Relaxed structures: amorphous Si56La32Zn12 oxide

A learned potential made each cell by melting and quenching, and DFT then relaxed it at 0 K.

A cell of the glass, with its volume free (La12O64Si21Zn4), relaxed in r2SCAN+rVV10:
101
Lattice="11.2479 0 0 0 11.2479 0 0 0 11.2479" pbc="T T T"
O 8.051 9.335 0.04
O 7.807 2.99 0.081
O 11.062 9.191 0.334
La 0.3 0.321 0.391
O 3.167 10.543 0.369
La 0.779 5.667 0.789
O 2.923 4.213 0.927
O 5.73 9.815 0.88
O 9.81 4.436 0.981
O 0.928 2.46 1.114
O 6.703 7.196 1.085
Si 6.996 8.763 1.104
O 6.05 1.645 1.193
O 9.318 0.859 1.306
La 4.591 5.904 1.277
Si 6.891 2.962 1.484
Si 4.215 10.04 1.47
O 6.438 4.485 1.741
Si 2.222 3.113 1.88
O 10.38 7.177 1.904
O 3.795 8.504 1.895
Si 10.939 8.682 1.878
O 3.175 1.971 2.529
Zn 10.772 3.498 2.488
O 2.247 6.578 2.481
O 1.194 8.972 2.496
O 7.548 9.002 2.624
O 7.983 2.709 2.713
La 8.26 5.953 2.655
Si 8.955 1.394 2.773
O 10.044 9.685 2.794
Si 2.525 8.121 2.879
O 4.283 10.886 2.872
O 1.433 3.924 3.075
Si 4.111 1.117 3.508
O 10.294 1.941 3.496
O 4.31 5.035 3.521
Si 8.609 9.833 3.517
O 8.224 0.182 3.616
O 10.321 4.997 3.759
O 5.5 1.872 3.868
O 6.292 6.706 4.043
O 3.004 8.236 4.392
Si 5.409 5.483 4.633
La 2.374 5.427 4.735
O 6.489 4.257 4.83
O 3.394 0.895 5.002
O 8.367 9.28 5.003
Si 6.108 2.701 5.125
O 8.785 6.452 5.141
O 10.444 11.155 5.245
Si 10.123 5.589 5.258
Zn 7.336 7.68 5.401
La 11.243 2.286 5.581
O 7.46 2.117 5.737
O 2.284 3.172 5.73
O 0.217 6.548 5.654
O 4.5 5.731 5.953
O 0.826 9.087 6.087
Si 3.405 2.105 6.17
O 4.895 2.748 6.236
O 10.07 4.355 6.301
La 3.814 9.326 6.3
La 8.261 0.004 6.368
Si 11.16 10.382 6.44
Si 0.933 7.594 6.719
O 6.085 8.2 6.742
O 0.997 0.307 6.899
O 2.519 7.343 6.853
O 5.444 11.076 6.853
O 9.78 1.722 7.226
La 8.227 3.491 7.603
O 10.076 9.958 7.557
O 3.073 1.549 7.658
O 1.625 5.128 8.049
O 6.576 5.078 8.149
Si 1.984 0.469 8.216
O 0.268 7.454 8.205
Si 6.026 0.133 8.313
La 3.871 5.844 8.29
Si 6.271 8.499 8.323
O 7.196 1.258 8.429
O 2.662 10.263 8.354
O 7.059 9.948 8.519
O 4.733 8.474 8.848
Zn 10.379 1.449 9.006
Si 0.908 6.13 9.09
O 7.264 7.445 9.111
O 1.084 0.991 9.442
Si 6.824 5.874 9.534
O 9.677 3.214 9.637
O 5.194 0.149 9.665
La 9.667 8.902 9.653
Zn 3.848 9.998 9.881
O 10.897 5.795 10.031
O 2.125 6.544 10.132
O 9.778 11.208 10.071
O 8.15 5.322 10.308
O 5.373 5.843 10.253
La 7.448 0.483 10.937
Si 9.006 4.021 10.859

A cell of the glass, with its volume free (La12O65Si21Zn5), relaxed in r2SCAN+rVV10:
103
Lattice="11.2831 0 0 0 11.2831 0 0 0 11.2831" pbc="T T T"
Si 3.722 1.059 0.073
O 10.522 6.398 0.12
La 3.451 7.925 0.214
Si 1.134 10.971 0.583
O 2.389 0.674 1.019
O 4.689 1.701 1.231
O 7.503 1.893 1.254
O 1.95 3.641 1.261
O 7.359 10.053 1.377
Zn 6.183 0.562 1.477
O 5.933 4.595 1.497
Si 10.587 6.721 1.743
O 10.749 3.836 1.852
O 3.597 5.997 1.9
O 0.231 10.831 1.9
O 10.974 8.264 1.952
La 8.399 4.114 2.11
O 0.764 6.024 2.247
Si 0.917 4.357 2.3
Si 5.008 5.474 2.484
O 9.278 6.23 2.458
O 2.932 8.708 2.493
Si 10.867 9.637 2.783
La 3.056 2.237 3.036
Si 7.751 10.081 2.981
O 5.798 6.759 3.088
O 9.332 10.072 3.139
Zn 2.348 6.96 3.16
O 7.019 0.237 3.388
O 1.556 3.982 3.722
O 4.632 4.451 3.738
O 6.988 8.947 3.784
O 4.431 0.242 3.942
O 0.42 9.445 4.131
O 1.556 1.013 4.236
O 7.771 4.468 4.221
Si 6.042 7.756 4.329
La 2.801 9.765 4.399
Si 5.865 0.698 4.494
O 5.824 2.322 4.635
Si 5.107 3.718 5.123
O 2.07 7.298 5.077
O 4.753 8.277 5.123
O 6.984 6.899 5.392
Si 0.576 1.314 5.51
O 10.318 1.89 5.452
Si 7.456 5.277 5.542
Zn 1.855 4.133 5.576
O 6.433 0.029 5.833
O 3.684 3.36 5.793
Zn 11.029 9.454 5.932
O 5.999 4.672 6.077
O 0.464 5.382 6.089
O 9.13 9.632 6.175
O 1.28 2.485 6.444
Si 1.207 6.797 6.358
O 0.456 11.214 6.353
O 8.626 5.44 6.621
La 9.254 0.425 7.007
O 0.252 7.929 7.024
La 10.319 3.811 7.288
La 8.372 7.842 7.253
Si 5.892 10.807 7.31
O 8.157 2.581 7.541
O 2.335 6.403 7.526
O 6.285 9.268 7.497
O 4.331 11.202 7.458
La 4.69 7.364 7.556
La 3.159 2.197 7.937
O 6.832 0.501 8.252
O 5.445 2.841 8.258
Si 6.883 2.157 8.42
O 10.933 1.776 8.587
O 1.929 0.27 8.749
O 6.649 6.786 8.714
O 10.688 10.424 8.691
O 1.479 4.18 8.793
Si 2.303 5.569 8.991
Si 0.344 0.397 9.074
O 3.889 5.246 9.145
O 9.583 7.115 9.102
O 3.651 8.505 9.137
Zn 3.469 10.371 9.087
O 9.958 4.56 9.59
La 0.117 8.43 9.742
O 7.158 2.436 10.037
Si 9.471 5.945 10.206
O 1.769 6.568 10.152
O 3.418 2.299 10.348
Si 6.815 7.113 10.297
O 7.266 8.689 10.449
O 8.097 0.067 10.629
La 5.208 4.07 10.598
O 0.351 0.589 10.747
O 4.351 11.004 10.75
La 0.315 3.16 10.781
O 7.95 5.989 10.844
Si 8.18 1.642 11.093
O 5.462 6.771 11.078
O 9.559 2.374 11.173
O 9.698 9.307 11.21
O 1.623 9.601 11.19
Si 8.211 9.809 11.188

A cell of the glass, with its volume free (La12O64Si21Zn4), relaxed in r2SCAN+rVV10:
101
Lattice="11.2113 0 0 0 11.2113 0 0 0 11.2113" pbc="T T T"
O 5.692 11.101 0.095
Si 8.871 2.043 0.241
O 2.493 6.962 0.299
La 7.619 9.97 0.599
O 10.323 2.501 0.74
O 11.137 7.834 0.738
Si 1.021 6.53 0.802
O 0.933 10.29 0.826
Si 2.522 10.6 0.961
O 7.742 6.028 1.178
O 4.428 2.872 1.343
O 8.032 1.283 1.41
Si 2.878 2.352 1.395
La 4.529 7.111 1.4
O 2.84 0.734 1.826
O 3.108 9.362 1.85
O 6.51 8.636 2.314
O 9.18 9.606 2.272
Zn 0.036 2.384 2.406
O 1.121 6.226 2.412
O 1.904 3.009 2.499
O 6.728 3.292 2.515
Si 5.143 3.613 2.628
O 4.741 5.176 2.67
La 8.753 7.266 2.742
Si 7.539 1.928 2.852
Zn 10.507 10.552 3.107
O 10.118 5.239 3.351
Si 3.01 9.054 3.516
O 6.619 0.818 3.558
O 0.159 0.932 3.618
O 3.578 7.565 3.619
O 8.862 2.354 3.686
Si 0.269 5.978 3.795
O 4.442 2.97 3.935
O 7.485 5.696 4.121
O 1.508 9.329 4.101
O 3.954 10.218 4.12
La 6.242 9.799 4.28
Zn 8.744 4.218 4.365
O 10.955 7.465 4.372
La 2.986 1.213 4.516
La 3.397 5.165 4.746
O 1.194 5.297 4.883
O 10.392 9.931 5.132
O 7.854 7.999 5.242
Si 0.348 8.789 5.19
Si 7.17 6.546 5.427
La 10.091 1.255 5.612
Zn 6.616 1.462 5.56
O 6.836 3.321 5.734
O 5.552 6.806 5.659
O 8.059 0.182 5.847
O 2.773 3.195 5.978
O 9.696 3.712 6.019
O 4.89 0.832 6.108
O 1.27 1.136 6.339
O 0.825 8.598 6.708
O 7.579 5.642 6.752
O 6.026 9.776 6.826
Si 6.682 4.269 6.979
O 3.325 6.677 6.976
Si 1.87 2.499 7.087
Si 4.88 6.5 7.139
La 8.428 9.514 7.083
O 3.398 10.127 7.124
Si 4.836 10.821 7.193
Si 10.436 4.334 7.289
O 5.15 4.847 7.284
O 0.522 3.336 7.528
O 10.836 5.839 7.553
O 10.005 10.97 8.067
La 1.562 10.688 8.177
O 5.735 7.211 8.292
O 2.569 2.014 8.44
O 7.018 3.549 8.412
La 1.507 6.779 8.476
O 4.966 0.274 8.742
O 9.617 3.813 8.691
O 2.527 4.763 9.201
O 7.411 9.244 9.225
Si 8.198 4.087 9.409
Si 6.121 8.313 9.397
Si 10.111 0.097 9.644
La 4.224 3.544 9.648
O 7.938 5.637 9.747
O 1.007 8.866 9.712
O 0.282 0.862 9.826
O 4.751 9.095 9.771
La 0.67 3.353 10.063
Si 4.699 10.696 10.146
O 8.839 0.909 10.266
O 10.009 9.917 10.592
O 3.127 10.793 10.666
O 8.063 3.279 10.799
O 6.46 7.559 10.82
O 5.545 5.181 10.935
Si 6.953 5.964 11.022
O 2.502 2.518 11.075
O 0.374 5.409 11.071
Si 0.197 9.169 11.067

A cell of the glass, with its volume free (La12O65Si21Zn5), relaxed in r2SCAN+rVV10:
103
Lattice="11.3225 0 0 0 11.3225 0 0 0 11.3225" pbc="T T T"
O 6.439 5.371 0.007
Si 10.302 7.231 0.136
O 5.703 9.506 0.076
O 3.503 0.246 0.186
O 0.086 6.055 0.173
O 10.052 0.75 0.442
O 11.164 3.501 0.578
La 3.496 9.066 0.615
O 2.264 4.499 0.742
La 1.193 0.76 0.847
O 4.635 2.613 0.961
Si 0.696 4.798 1
La 9.088 2.736 1.45
O 10.298 8.027 1.522
Si 6.385 5.393 1.706
O 4.749 5.415 1.922
O 7.053 3.953 2.141
O 7.138 6.681 2.187
Zn 6.074 2.249 2.277
O 8.958 10.172 2.282
O 2.302 10.36 2.402
O 7.586 1.098 2.559
O 1.818 2.046 2.603
O 0.672 5.217 2.597
O 1.655 7.755 2.562
O 4.462 8.614 2.688
Si 9.886 8.939 2.792
La 3.223 3.693 2.967
O 10.285 2.669 3.329
Si 1.532 9.258 3.291
Si 8.035 11.047 3.314
Zn 4.307 6.873 3.381
Zn 6.996 8.156 3.367
O 11.262 9.584 3.382
Si 1.293 6.45 3.505
O 6.778 10.111 3.723
O 4.94 2.033 3.862
O 9.023 8.127 3.89
Zn 0.632 1.938 4.06
O 2.721 5.866 4.091
La 4.431 10.395 4.201
O 8.987 0.116 4.584
O 5.851 7.013 4.624
O 0.341 6.81 4.729
O 2.266 9.186 4.732
O 5.505 4.385 4.77
O 8.035 5.343 4.833
Zn 9.676 6.644 4.94
Si 5.524 2.794 5.184
La 9.101 3.16 5.192
Si 6.501 5.659 5.209
O 0.214 0.627 5.347
O 2.959 0.56 5.357
O 2.134 3.124 5.401
O 6.951 2.287 5.665
Si 10.049 0.133 5.837
O 10.641 4.775 5.919
Si 2.971 1.939 6.147
O 4.495 2.511 6.424
O 4.827 10.037 6.542
O 10.461 10.041 6.531
La 1.6 5.293 6.609
La 1.587 10.282 6.645
O 9.51 1.359 6.777
O 6.317 5.677 6.828
O 9.338 6.777 6.966
O 7.855 10.503 7.25
Si 9.874 5.272 7.309
O 2.585 7.031 7.608
O 2.421 1.54 7.656
O 8.914 4.024 7.685
La 7.33 1.169 7.771
O 6.428 8.194 7.881
Si 5.335 9.476 7.929
La 9.058 8.897 8.001
Si 6.264 6.577 8.132
O 11.113 5.249 8.375
O 1.162 9.292 8.644
O 2.5 4.008 8.699
O 4.817 6.345 8.839
O 4.077 8.886 8.815
Si 3.45 7.384 8.888
Si 2.517 2.43 9.043
O 5.902 10.629 8.967
O 7.459 6.119 9.105
La 10.525 3.234 9.447
O 8.89 1.459 9.568
O 10.469 10.623 9.602
O 4.002 2.246 9.808
O 1.306 1.924 9.971
Si 0.327 9.488 9.968
O 10.64 8.192 10.19
Si 9.358 0.178 10.431
O 3.019 7.062 10.415
O 8.049 10.496 10.507
Si 7.891 5.528 10.556
Si 6.408 10.617 10.554
O 8.667 4.138 10.665
La 4.005 4.845 10.706
O 6.05 0.871 10.939
Si 4.512 1.427 11.168
O 8.815 6.696 11.168
O 1.151 9.843 11.281

A cell of the glass, with its volume free (La12O64Si21Zn4), relaxed in r2SCAN+rVV10:
101
Lattice="11.286 0 0 0 11.286 0 0 0 11.286" pbc="T T T"
O 0.34 3.352 0.22
O 7.663 4.514 0.16
Zn 8.771 6.045 0.215
Si 5.311 1.22 0.498
O 3.084 4.387 0.644
O 2.136 9.617 0.575
O 10.634 5.947 0.705
O 8.403 7.973 0.76
La 6.051 9.105 0.944
La 11.056 8.331 1.021
La 1.444 1.103 1.122
O 4.801 11.116 1.143
La 8.355 1.895 1.2
Si 11.208 4.522 1.232
O 7.965 10.762 1.334
O 5.907 2.074 1.755
O 10.698 0.979 1.858
O 9.956 3.894 2.158
Si 2.645 4.246 2.221
Si 2.664 9.456 2.191
O 1.129 4.875 2.26
O 4.089 8.703 2.261
O 2.56 2.655 2.565
O 9.997 9.419 2.741
Si 8.637 10.29 2.729
O 1.537 8.43 2.797
O 2.526 10.941 2.805
O 3.643 5.041 3.14
La 4.289 1.289 3.414
O 7.356 9.339 3.371
O 8.747 0.349 3.692
Zn 10.727 0.714 3.753
Si 9.976 3.823 3.789
La 4.032 7.043 4.008
O 6.196 6.661 4.16
O 6.165 0.249 4.275
O 8.425 3.539 4.267
O 10.875 2.617 4.426
O 10.338 5.188 4.574
Si 6.555 10.023 4.61
O 5.396 2.964 4.75
La 8.059 6.133 4.913
La 0.571 8.391 4.995
O 5.182 9.274 4.992
O 11.232 10.785 5.213
O 1.929 6.423 5.338
O 9.467 8.157 5.349
La 7.558 1.687 5.414
O 2.716 9.08 5.566
O 7.595 10.13 5.883
O 3.947 0.171 6.025
Si 5.018 3.831 6.036
O 4.082 5.187 6.101
Si 4.034 9.779 6.125
Si 8.693 9.041 6.447
O 6.485 4.454 6.521
La 10.513 3.482 6.632
Si 2.58 5.676 6.565
O 9.738 1.187 6.706
Si 10.728 11.193 6.692
O 4.258 2.778 7.015
O 1.715 4.39 7.123
O 8.889 5.261 7.203
Si 4.41 1.162 7.3
O 7.892 7.954 7.334
O 9.757 9.971 7.302
O 5.984 0.907 7.522
O 4.636 9.279 7.517
O 0.751 0.145 7.614
Si 7.596 4.381 7.744
O 8.145 2.884 7.801
O 0.182 7.425 7.788
O 2.736 6.636 7.913
Zn 9.615 6.934 8.047
O 3.242 0.912 8.398
O 0.302 3.023 8.599
Si 1.836 0.215 8.825
Si 1.495 4.078 8.758
Si 1.341 6.918 8.79
La 5.818 7.815 8.76
O 6.889 5.182 8.948
La 7.835 0.491 9.001
O 2.239 9.993 9.216
O 2.849 3.612 9.449
O 0.903 5.453 9.376
O 8.853 7.102 9.76
O 7.327 9.338 9.96
O 1.156 0.91 10.1
Zn 10.882 2.144 10.144
O 1.74 7.733 10.15
O 9.16 1.576 10.402
Si 2.728 9.041 10.405
O 5.235 4.034 10.458
Si 8.673 8.557 10.508
O 4.291 8.753 10.451
O 10.04 9.391 10.527
Si 6.439 5.098 10.564
O 6.459 1.099 10.672
Si 3.764 3.515 10.78
O 6.005 6.618 10.864
O 3.908 1.95 11.225

A cell of the glass, with its volume free (La12O65Si21Zn5), relaxed in r2SCAN+rVV10:
103
Lattice="11.2281 0 0 0 11.2281 0 0 0 11.2281" pbc="T T T"
O 4.579 3.891 0.166
O 8.989 9.29 0.316
La 10.743 2.174 0.473
La 0.497 9.138 0.5
O 1.377 0.356 0.565
Si 7.302 6.316 0.599
O 2.342 5.215 0.666
La 5.786 9.138 0.817
O 2.444 7.961 0.993
O 5.21 0.262 1.092
O 6.728 4.848 1.288
O 9.621 0.326 1.429
O 10.851 6.234 1.398
O 4.524 6.323 1.383
Si 5.081 4.777 1.459
Si 2.879 6.531 1.476
O 9.609 3.842 1.817
O 7.213 7.379 1.789
Si 8.967 10.14 1.789
Si 1.61 0.56 2.162
O 7.488 9.989 2.406
Si 10.317 5.161 2.512
Si 4.655 0.372 2.584
O 3.148 1.013 2.56
O 0.835 1.932 2.573
O 9.954 9.111 2.629
O 4.604 4.103 2.816
Zn 7.958 4.13 2.761
O 1.247 10.355 2.776
O 2.443 6.102 2.981
O 4.638 10.088 3.266
O 9.077 5.73 3.433
La 2.261 3.541 3.6
O 0.224 4.702 3.558
O 5.4 1.34 3.66
O 3.908 7.941 4.024
La 8.16 8.007 3.989
O 6.927 3.591 4.192
Si 2.97 6.691 4.431
Zn 5.416 4.919 4.476
La 0.22 9.213 4.494
Si 4.243 9.431 4.788
O 6.372 6.516 4.935
Si 4.936 1.28 5.217
O 3.638 5.395 5.152
O 1.624 7.145 5.185
O 8.525 1.696 5.324
O 2.691 9.74 5.303
O 3.471 2.033 5.365
O 10.032 7.446 5.397
O 9.567 10.374 5.37
Si 7.365 2.806 5.546
La 10.403 5.125 5.678
O 4.835 10.962 5.657
O 1.229 3.203 5.844
O 5.067 8.632 6.038
O 5.984 2.128 6.107
Si 8.962 0.363 6.237
Si 6.175 7.42 6.264
O 1.579 0.524 6.423
Si 2.192 2.05 6.448
O 7.824 4.027 6.499
O 7.552 8.231 6.453
Si 2.081 10.253 6.725
O 0.845 9.248 7.024
Zn 1.621 7.281 7.096
O 7.697 11.213 7.158
O 10.078 0.885 7.321
O 0.267 6.034 7.487
O 5.753 6.66 7.648
La 9.838 8.043 7.686
O 9.923 3.699 7.796
O 3.215 10.171 7.908
O 2.599 2.35 7.955
Si 8.43 4.283 8.042
La 5.904 10.298 7.995
O 8.638 5.921 8.059
O 2.947 7.579 8.439
La 0.817 3.961 8.614
Zn 4.255 6.134 8.589
Si 10.096 0.825 8.933
Zn 7.222 6.772 9.019
O 7.388 3.766 9.135
O 8.001 8.608 9.132
O 5.067 0.956 9.182
Si 3.125 9.002 9.178
O 9.842 10.42 9.34
O 0.307 1.383 9.424
O 3.151 4.894 9.365
La 2.761 0.838 9.825
O 9.03 1.585 9.891
O 4.556 9.155 9.891
O 1.892 9.644 9.957
Si 8.489 9.816 10.087
O 10.815 7.368 10.229
La 6.688 1.883 10.333
O 7.149 10.684 10.318
O 10.887 4.596 10.538
O 6.281 6.785 10.664
O 2.125 2.924 10.767
Si 3.054 4.218 10.819
Si 10.364 6.043 11.025
O 8.721 5.977 11.173
